Relaxed structures: Pm-3m ZrRu(110) on Fm-3m CaO(100)

3 cells of ZrRu(110) on 4 of CaO(100), with [1-10] along [001]; the film is strained by +4.2% and −1.8% in the plane and −1.8% along its normal. The learned potential PET-MAD placed the film on the substrate, for up to three pairs of terminations. DFT then relaxed up to 6 Å on each side of the interface, with the rest of the substrate held and the rest of the film rigid, and the same atoms of each slab alone.

The interface (32 Ca, 32 O, 15 Ru and 15 Zr atoms), relaxed in r2SCAN+rVV10:
94
Lattice="3.3892 3.3892 0 -6.7783 6.7783 0 0 0 43.2" pbc="T T F"
O -0.001 3.386 7.339
Ca -1.694 5.081 7.308
Ca 1.696 5.081 7.308
O -3.39 6.775 7.339
O -0.001 6.775 7.339
Ca -5.083 8.47 7.308
Ca -1.694 8.47 7.308
O -3.39 10.165 7.339
O 1.694 1.694 9.684
Ca -3.388 3.388 9.674
Ca 0.001 3.388 9.674
O -1.695 5.084 9.684
O 1.694 5.084 9.684
Ca -6.778 6.777 9.674
Ca -3.389 6.777 9.674
O -1.695 8.473 9.684
O 0 0 12.066
Ca -1.695 1.695 12.066
Ca 1.695 1.695 12.066
O -3.389 3.389 12.066
O 0 3.389 12.066
Ca -5.084 5.084 12.066
Ca -1.695 5.084 12.066
O -3.389 6.778 12.066
Ca 0 0 14.462
O -1.695 1.695 14.462
O 1.695 1.695 14.462
Ca -3.389 3.389 14.462
Ca 0 3.389 14.462
O -5.084 5.084 14.462
O -1.695 5.084 14.462
Ca -3.389 6.778 14.462
O 0 0 16.859
Ca -1.695 1.695 16.859
Ca 1.695 1.695 16.859
O -3.389 3.389 16.859
O 0 3.389 16.859
Ca -5.084 5.084 16.859
Ca -1.695 5.084 16.859
O -3.389 6.778 16.859
Ca 0 0 19.255
O -1.695 1.695 19.255
O 1.695 1.695 19.255
Ca -3.389 3.389 19.255
Ca 0 3.389 19.255
O -5.084 5.084 19.255
O -1.695 5.084 19.255
Ca -3.389 6.778 19.255
Ca 1.692 1.691 21.627
O -3.389 3.389 21.618
Ca -1.695 5.082 21.646
Ca 1.697 5.073 21.637
Ca -1.705 8.475 21.637
O -0.015 3.395 21.654
O 3.386 3.386 21.676
O -3.382 6.762 21.654
O -5.088 8.466 23.813
Ca -3.388 3.388 23.908
O -1.69 5.087 23.951
Ca 3.386 3.386 24.058
Ca 0.011 3.357 24.153
Ca -3.42 6.788 24.153
O 1.581 5.163 24.311
O -1.613 8.357 24.312
Zr 1.236 5.514 26.524
Zr -1.261 8.011 26.524
Ru -1.815 4.961 26.63
Ru 0.573 2.718 27.031
Ru -4.057 7.348 27.032
Zr -3.443 10.11 27.107
Zr -0.622 3.942 28.947
Zr -2.833 6.153 28.947
Ru -0.032 6.743 28.975
Ru 2.192 4.506 29.094
Ru -2.269 8.967 29.094
Zr -5.127 8.427 29.174
Ru 0.531 2.787 31.308
Ru -1.729 5.046 31.308
Zr 1.095 5.611 31.308
Ru -3.988 7.306 31.308
Zr -1.164 7.87 31.308
Zr -3.424 10.13 31.308
Zr -0.596 3.917 33.603
Ru 2.225 4.481 33.595
Zr -2.856 6.176 33.603
Ru -0.035 6.74 33.595
Zr -5.115 8.436 33.603
Ru -2.294 9 33.595
Ru 0.531 2.786 35.635
Ru -1.728 5.045 35.635
Ru -3.988 7.304 35.635
Zr 1.101 5.611 35.855
Zr -1.159 7.87 35.855
Zr -3.418 10.13 35.855

The strained slab of Pm-3m ZrRu(110) alone (15 Ru and 15 Zr atoms), relaxed in r2SCAN+rVV10:
30
Lattice="3.3892 3.3892 0 -6.7783 6.7783 0 0 0 22.4" pbc="T T F"
Zr 1.08 5.586 6.687
Zr -1.18 7.845 6.687
Zr -3.439 10.105 6.687
Ru 0.513 2.761 6.856
Ru -1.744 5.022 6.856
Ru -4.004 7.281 6.856
Zr -0.618 3.889 8.934
Ru 2.208 4.455 8.934
Zr -2.877 6.148 8.934
Ru -0.051 6.715 8.934
Zr -5.137 8.408 8.934
Ru -2.311 8.974 8.934
Ru 0.512 2.759 11.203
Ru -1.747 5.018 11.203
Zr 1.077 5.583 11.203
Ru -4.007 7.278 11.203
Zr -1.182 7.843 11.203
Zr -3.442 10.102 11.203
Zr -0.615 3.889 13.498
Ru 2.206 4.453 13.49
Zr -2.874 6.149 13.498
Ru -0.053 6.713 13.49
Zr -5.134 8.408 13.498
Ru -2.313 8.972 13.49
Ru 0.513 2.758 15.53
Ru -1.747 5.017 15.53
Ru -4.006 7.277 15.53
Zr 1.082 5.583 15.75
Zr -1.177 7.843 15.75
Zr -3.437 10.102 15.75
